Relaxed surfaces of Bi10Mo3O24 (C2)

Miller indices refer to the conventional cell with roughly a = 23.7 Å, b = 5.6 Å, c = 8.7 Å, beta = 95.6°. A slab's termination, or an adsorbate's site, needn't be the most stable one. Unless it was free, the lattice is the bulk crystal's, which may come from another functional.

A (100) slab with H added as an adsorbate (Bi10HMo3O24, net moment 1 μB), relaxed in r2SCAN with the first 25 atoms held:
38
Lattice="5.6584 0 0 0 8.7294 0 0 0 25.8964" pbc="T T F"
O 3.393 3.54 6.435
Bi 2.848 8.034 6.475
Bi 5.14 2.653 7.052
O 0.505 4.495 7.122
O 3.309 0.892 7.542
O 1.051 7.665 7.522
O 4.084 6.814 7.67
Bi 2.398 4.558 7.992
Mo 5.523 7.129 8.823
O 4.49 2.799 9.11
O 1.665 2.955 9.273
O 0.867 5.954 9.63
O 5.391 8.578 9.765
Bi 3.002 1.341 9.869
O 4.058 6.219 10.248
Bi 0.161 3.516 10.82
O 2.158 7.822 11.603
O 1.33 1.929 11.698
O 4.244 1.929 11.698
Mo 3.028 6.293 11.698
O 2.158 4.764 11.794
Bi 0.161 0.341 12.576
O 4.058 6.367 13.148
Bi 3.002 2.516 13.527
O 5.391 4.008 13.631
O 1.664 0.89 14.112
O 0.852 6.886 14.107
O 4.502 1.065 14.295
Mo 5.417 5.473 14.574
Bi 2.307 8.013 15.405
O 3.935 5.729 15.78
O 3.186 2.822 15.889
O 0.906 4.911 16.016
Bi 5.3 1.58 16.209
O 0.7 8.501 16.577
Bi 2.716 4.481 16.946
O 3.832 0.392 17.211
H 4.397 8.365 17.44

A (100) slab with H added as an adsorbate (Bi10HMo3O24, net moment 1 μB), relaxed in r2SCAN with the first 25 atoms held:
38
Lattice="5.6584 0 0 0 8.7294 0 0 0 25.8964" pbc="T T F"
O 3.393 3.54 6.435
Bi 2.848 8.034 6.475
Bi 5.14 2.653 7.052
O 0.505 4.495 7.122
O 3.309 0.892 7.542
O 1.051 7.665 7.522
O 4.084 6.814 7.67
Bi 2.398 4.558 7.992
Mo 5.523 7.129 8.823
O 4.49 2.799 9.11
O 1.665 2.955 9.273
O 0.867 5.954 9.63
O 5.391 8.578 9.765
Bi 3.002 1.341 9.869
O 4.058 6.219 10.248
Bi 0.161 3.516 10.82
O 2.158 7.822 11.603
O 1.33 1.929 11.698
O 4.244 1.929 11.698
Mo 3.028 6.293 11.698
O 2.158 4.764 11.794
Bi 0.161 0.341 12.576
O 4.058 6.367 13.148
Bi 3.002 2.516 13.527
O 5.391 4.008 13.631
O 1.651 0.912 14.13
O 0.748 6.893 14.245
O 4.492 1.043 14.293
Mo 5.406 5.451 14.627
Bi 2.633 8.006 15.283
O 3.864 5.753 15.79
O 3.349 2.889 15.926
O 0.859 4.769 16.065
Bi 5.122 1.511 16.283
O 1.073 8.35 16.764
O 3.725 0.212 16.936
Bi 2.698 4.508 16.988
H 1.64 8.708 17.466

A (100) slab (Bi10Mo3O24), relaxed in HSE06+D4 with the first 25 atoms held:
37
Lattice="5.6584 0 0 0 8.7294 0 0 0 25.8964" pbc="T T F"
O 3.393 3.54 6.435
Bi 2.848 8.034 6.475
Bi 5.14 2.653 7.052
O 0.505 4.495 7.122
O 3.309 0.892 7.542
O 1.051 7.665 7.522
O 4.084 6.814 7.67
Bi 2.398 4.558 7.992
Mo 5.523 7.129 8.823
O 4.49 2.799 9.11
O 1.665 2.955 9.273
O 0.867 5.954 9.63
O 5.391 8.578 9.765
Bi 3.002 1.341 9.869
O 4.058 6.219 10.248
Bi 0.161 3.516 10.82
O 2.158 7.822 11.603
O 1.33 1.929 11.698
O 4.244 1.929 11.698
Mo 3.028 6.293 11.698
O 2.158 4.764 11.794
Bi 0.161 0.341 12.576
O 4.058 6.367 13.148
Bi 3.002 2.516 13.527
O 5.391 4.008 13.631
O 0.845 6.62 13.757
O 1.677 0.9 14.102
O 4.499 1.07 14.263
Mo 5.519 5.45 14.553
Bi 2.396 8.04 15.374
O 4.094 5.758 15.7
O 3.287 2.969 15.821
O 1.046 4.93 15.843
Bi 5.141 1.21 16.304
O 0.528 8.132 16.255
O 3.411 0.314 16.904
Bi 2.836 4.556 16.871

A (100) slab with H added as an adsorbate (Bi10HMo3O24, net moment 1 μB), relaxed in HSE06+D4 with the first 25 atoms held:
38
Lattice="5.6584 0 0 0 8.7294 0 0 0 25.8964" pbc="T T F"
O 3.393 3.54 6.435
Bi 2.848 8.034 6.475
Bi 5.14 2.653 7.052
O 0.505 4.495 7.122
O 3.309 0.892 7.542
O 1.051 7.665 7.522
O 4.084 6.814 7.67
Bi 2.398 4.558 7.992
Mo 5.523 7.129 8.823
O 4.49 2.799 9.11
O 1.665 2.955 9.273
O 0.867 5.954 9.63
O 5.391 8.578 9.765
Bi 3.002 1.341 9.869
O 4.058 6.219 10.248
Bi 0.161 3.516 10.82
O 2.158 7.822 11.603
O 1.33 1.929 11.698
O 4.244 1.929 11.698
Mo 3.028 6.293 11.698
O 2.158 4.764 11.794
Bi 0.161 0.341 12.576
O 4.058 6.367 13.148
Bi 3.002 2.516 13.527
O 5.391 4.008 13.631
O 1.681 0.88 14.087
O 0.841 6.891 14.084
O 4.516 1.081 14.269
Mo 5.423 5.469 14.546
Bi 2.281 8 15.361
O 3.19 2.831 15.848
O 3.963 5.716 15.759
O 0.943 4.919 15.962
Bi 5.292 1.576 16.174
O 0.698 8.516 16.528
Bi 2.728 4.486 16.891
O 3.837 0.397 17.166
H 4.4 8.375 17.402
